Relaxed structures: P213 PtAl(111) on P63/mmc NbSe2(0001)

1 cell of PtAl(111) on 4 of NbSe2(0001), with [01-1] along [11-20]; the film is strained by +0.7% and +0.7% in the plane and −0.5% along its normal. The learned potential PET-MAD placed the film on the substrate, for up to three pairs of terminations. DFT then relaxed up to 6 Å on each side of the interface, with the rest of the substrate held and the rest of the film rigid, and the same atoms of each slab alone.

The interface (20 Al, 8 Nb, 20 Pt and 16 Se atoms), relaxed in r2SCAN+rVV10:
64
Lattice="6.9332 0 0 -3.4666 6.0043 0 0 0 38.4" pbc="T T F"
Se -0.009 2.002 6.965
Se 3.458 2.002 6.965
Se -1.742 5.004 6.965
Se 1.724 5.004 6.965
Nb 3.461 0.002 8.633
Nb 6.928 0.002 8.633
Nb 1.728 3.004 8.633
Nb 5.194 3.004 8.633
Se -0.006 2.007 10.282
Se 3.461 2.007 10.282
Se -1.739 5.009 10.282
Se 1.727 5.009 10.282
Se 5.2 1.004 13.115
Se 1.718 1.011 13.271
Se 0.013 4.016 13.271
Se 3.47 3.99 13.272
Nb 6.814 0.045 14.856
Nb 3.564 0.087 14.855
Nb 5.226 2.878 14.856
Nb 1.735 3.006 14.93
Se 1.661 0.921 16.516
Se 3.579 3.984 16.519
Se -0.035 4.112 16.519
Se 5.201 1.003 16.607
Al 1.736 3.015 18.132
Pt 1.112 0.659 19.012
Pt 4.095 3.65 19.016
Pt 0.007 4.741 19.014
Al -0.654 2.371 19.748
Al 3.49 1.268 19.751
Al 2.378 5.409 19.75
Pt 1.739 3.018 20.728
Al -1.727 5.022 20.881
Pt -0.006 0.771 21.703
Pt 4.561 2.634 21.705
Pt 0.664 5.658 21.703
Al 2.399 1.396 22.601
Al 0.004 3.261 22.599
Al 2.817 4.404 22.598
Pt -1.725 5.022 23.454
Al 5.208 1.018 23.636
Pt 0.67 1.62 24.516
Pt 3.49 2.794 24.515
Pt 1.064 4.645 24.513
Al 2.816 0.417 25.387
Al -1.051 3.393 25.388
Al 3.457 5.251 25.387
Pt 5.208 1.019 26.247
Al 1.741 3.02 26.431
Pt 1.087 0.645 27.298
Pt 4.121 3.641 27.299
Pt 0.011 4.773 27.297
Al 3.488 1.258 28.166
Al -0.661 2.387 28.167
Al 2.391 5.417 28.167
Pt 1.74 3.022 29.076
Al -1.726 5.019 29.139
Pt -0.024 0.894 30.138
Pt 4.464 2.556 30.137
Pt 0.779 5.615 30.138
Al 2.427 1.286 30.907
Al -0.11 3.298 30.902
Al 2.901 4.487 30.906
Pt -1.728 5.022 31.51

The strained slab of P213 PtAl(111) alone (20 Al and 20 Pt atoms), relaxed in r2SCAN+rVV10:
40
Lattice="6.9332 0 0 -3.4666 6.0043 0 0 0 26.88" pbc="T T F"
Al 1.741 3.027 6.844
Pt 1.098 0.639 7.574
Pt 4.132 3.653 7.581
Pt -0.004 4.777 7.573
Al 3.482 1.277 8.237
Al -0.639 2.387 8.239
Al 2.383 5.399 8.236
Pt 1.739 3.019 9.368
Al -1.725 5.024 9.43
Pt -0.013 0.773 10.271
Pt 4.567 2.628 10.276
Pt 0.67 5.67 10.273
Al 2.412 1.375 11.169
Al -0.017 3.261 11.169
Al 2.834 4.426 11.164
Pt -1.723 5.02 12.016
Al 5.212 1.018 12.195
Pt 0.674 1.62 13.076
Pt 3.493 2.794 13.074
Pt 1.067 4.645 13.073
Al 2.82 0.417 13.946
Al -1.047 3.393 13.948
Al 3.461 5.251 13.946
Pt 5.212 1.019 14.806
Al 1.745 3.02 14.991
Pt 1.091 0.645 15.857
Pt 4.125 3.641 15.858
Pt 0.015 4.773 15.857
Al 3.492 1.258 16.725
Al -0.657 2.386 16.727
Al 2.394 5.417 16.727
Pt 1.744 3.022 17.636
Al -1.723 5.019 17.698
Pt -0.021 0.894 18.698
Pt 4.467 2.556 18.696
Pt 0.783 5.615 18.698
Al 2.431 1.286 19.466
Al -0.107 3.298 19.462
Al 2.905 4.487 19.465
Pt -1.724 5.022 20.07

The interface (20 Al, 8 Nb, 20 Pt and 16 Se atoms), relaxed in r2SCAN+rVV10:
64
Lattice="6.9332 0 0 -3.4666 6.0043 0 0 0 38.4" pbc="T T F"
Se -0.009 2.002 6.884
Se 3.458 2.002 6.884
Se -1.742 5.004 6.884
Se 1.724 5.004 6.884
Nb 3.461 0.002 8.552
Nb 6.928 0.002 8.552
Nb 1.728 3.004 8.552
Nb 5.194 3.004 8.552
Se -0.006 2.007 10.201
Se 3.461 2.007 10.201
Se -1.739 5.009 10.201
Se 1.727 5.009 10.201
Se 5.189 1.009 13.047
Se 1.737 0.982 13.167
Se -0.043 4.012 13.168
Se 3.471 4.039 13.17
Nb 1.719 3.011 14.73
Nb 3.567 0.046 14.785
Nb 6.836 0.09 14.786
Nb 5.164 2.893 14.786
Se 1.797 1.032 16.405
Se -0.032 3.938 16.404
Se 3.402 4.069 16.404
Se 5.186 1.009 16.535
Pt 2.433 1.395 18.803
Pt -0.042 3.218 18.805
Pt 2.772 4.45 18.802
Al 0.044 0.747 19.457
Al 4.53 2.704 19.457
Al 0.587 5.61 19.458
Pt -1.748 5.021 20.382
Al 1.724 3.024 20.609
Pt 3.465 1.257 21.426
Pt -0.677 2.401 21.432
Pt 2.384 5.419 21.426
Al 1.073 0.644 22.288
Al 4.104 3.648 22.288
Al -0.014 4.776 22.288
Pt 1.72 3.022 23.184
Al 5.186 1.019 23.342
Pt 2.788 0.417 24.214
Pt -1.068 3.395 24.215
Pt 3.438 5.249 24.217
Al 0.647 1.622 25.088
Al 3.469 2.789 25.087
Al 1.043 4.651 25.087
Pt 5.186 1.019 25.947
Al -1.747 5.022 26.132
Pt 2.383 1.392 27.01
Pt -0.024 3.262 27.01
Pt 2.798 4.41 27.01
Al -0.014 0.785 27.847
Al 4.522 2.64 27.845
Al 0.65 5.641 27.847
Pt -1.747 5.025 28.764
Al 1.716 3.02 28.864
Pt 3.43 1.149 29.849
Pt -0.761 2.482 29.846
Pt 2.489 5.443 29.851
Al 1.055 0.756 30.604
Al 4.017 3.583 30.606
Al 0.087 4.733 30.604
Pt 1.717 3.022 31.285
Al 5.186 1.028 31.585

The strained slab of P213 PtAl(111) alone (20 Al and 20 Pt atoms), relaxed in r2SCAN+rVV10:
40
Lattice="6.9332 0 0 -3.4666 6.0043 0 0 0 25.92" pbc="T T F"
Pt 2.436 1.552 6.593
Pt 0.083 3.141 6.598
Pt 2.634 4.38 6.595
Al 0.006 0.699 7.111
Al 4.587 2.708 7.104
Al 0.555 5.666 7.105
Pt -1.751 5.025 7.997
Al 1.717 3.024 8.425
Pt 3.489 1.243 9.218
Pt -0.715 2.381 9.223
Pt 2.376 5.453 9.217
Al 1.082 0.628 10.003
Al 4.109 3.674 10.002
Al -0.038 4.774 10
Pt 1.717 3.025 10.939
Al 5.181 1.021 11.109
Pt 2.785 0.419 11.966
Pt -1.071 3.397 11.967
Pt 3.435 5.252 11.969
Al 0.643 1.624 12.841
Al 3.466 2.791 12.839
Al 1.04 4.653 12.839
Pt 5.183 1.021 13.699
Al -1.75 5.024 13.884
Pt 2.38 1.394 14.762
Pt -0.027 3.264 14.762
Pt 2.795 4.413 14.763
Al -0.018 0.787 15.599
Al 4.518 2.642 15.597
Al 0.646 5.644 15.599
Pt -1.75 5.027 16.516
Al 1.713 3.022 16.617
Pt 3.427 1.151 17.602
Pt -0.764 2.484 17.599
Pt 2.486 5.445 17.604
Al 1.052 0.758 18.356
Al 4.014 3.585 18.358
Al 0.084 4.735 18.356
Pt 1.714 3.024 19.038
Al 5.183 1.03 19.337

The interface (20 Al, 8 Nb, 20 Pt and 16 Se atoms), relaxed in r2SCAN+rVV10:
64
Lattice="6.9332 0 0 -3.4666 6.0043 0 0 0 38.4" pbc="T T F"
Se -0.009 2.002 7.134
Se 3.458 2.002 7.134
Se -1.742 5.004 7.134
Se 1.724 5.004 7.134
Nb 3.461 0.002 8.801
Nb 6.928 0.002 8.801
Nb 1.728 3.004 8.801
Nb 5.194 3.004 8.801
Se -0.006 2.007 10.45
Se 3.461 2.007 10.45
Se -1.739 5.009 10.45
Se 1.727 5.009 10.45
Se 1.688 1.035 13.417
Se 5.053 1.044 13.433
Se -0.137 4.069 13.385
Se 3.354 4.052 13.385
Nb 6.84 0.108 15.008
Nb 1.544 3.052 15.015
Nb 5.124 3.064 15.046
Nb -0.098 5.988 15.134
Se 3.289 4.097 16.495
Se 1.644 1.099 16.745
Se 5.157 1.019 16.774
Se -0.121 3.955 16.85
Al 0.243 5.856 18.61
Pt 3.833 3.634 18.759
Pt 1.892 1.422 19.34
Pt 6.077 0.442 19.514
Pt -0.312 3.418 19.502
Al 2.01 3.988 20.306
Al -2.126 5.156 20.352
Al 4.417 2.09 20.456
Pt 0.249 5.758 21.224
Al 0.286 1.777 21.381
Pt 2.63 2.397 22.284
Pt -1.456 3.507 22.317
Pt 3.097 5.378 22.284
Al 0.927 4.147 23.15
Al 2 0.003 23.152
Al 4.804 1.129 23.157
Pt 0.266 1.754 24.012
Al 3.733 3.756 24.197
Pt 3.055 1.378 25.075
Pt -0.804 4.357 25.078
Pt 2.015 5.531 25.077
Al 5.449 1.984 25.949
Al 1.341 3.154 25.948
Al 0.941 0.126 25.95
Pt 3.733 3.757 26.8
Al 0.266 5.754 26.993
Pt 6.141 0.388 27.875
Pt 1.978 1.522 27.874
Pt -0.389 3.352 27.874
Al 4.381 2.152 28.719
Al 2.019 3.995 28.719
Al -2.137 5.12 28.719
Pt 0.267 5.758 29.535
Al 0.266 1.754 29.898
Pt 2.679 2.335 30.729
Pt -1.44 3.554 30.73
Pt 3.026 5.378 30.729
Al 1.884 0.049 31.365
Al 4.906 1.209 31.365
Al 0.937 4.014 31.37

The strained slab of P213 PtAl(111) alone (20 Al and 20 Pt atoms), relaxed in r2SCAN+rVV10:
40
Lattice="6.9332 0 0 -3.4666 6.0043 0 0 0 25.92" pbc="T T F"
Pt 3.627 3.81 6.599
Al 0.155 5.814 6.723
Pt 5.962 0.445 7.476
Pt 1.893 1.521 7.474
Pt -0.461 3.466 7.48
Al 4.297 2.169 8.256
Al 1.866 4.046 8.253
Al -2.231 5.216 8.258
Al 0.154 1.809 9.342
Pt 0.149 5.812 9.277
Pt 2.543 2.445 10.224
Pt -1.59 3.564 10.22
Pt 2.972 5.425 10.223
Al 1.864 0.048 11.12
Al 4.711 1.208 11.113
Al 0.819 4.17 11.118
Pt 0.155 1.807 11.963
Al 3.622 3.809 12.148
Pt 2.944 1.431 13.025
Pt -0.916 4.41 13.028
Pt 1.903 5.584 13.027
Al 0.83 0.179 13.9
Al 5.338 2.037 13.899
Al 1.23 3.207 13.899
Pt 3.621 3.81 14.75
Al 0.155 5.807 14.943
Pt 6.029 0.441 15.825
Pt 1.867 1.575 15.824
Pt -0.5 3.405 15.824
Al 4.269 2.205 16.669
Al 1.907 4.048 16.669
Al -2.248 5.173 16.669
Pt 0.156 5.811 17.485
Al 0.155 1.807 17.848
Pt 2.568 2.388 18.679
Pt -1.551 3.607 18.68
Pt 2.915 5.431 18.679
Al 1.773 0.102 19.315
Al 4.794 1.262 19.315
Al 0.825 4.067 19.32
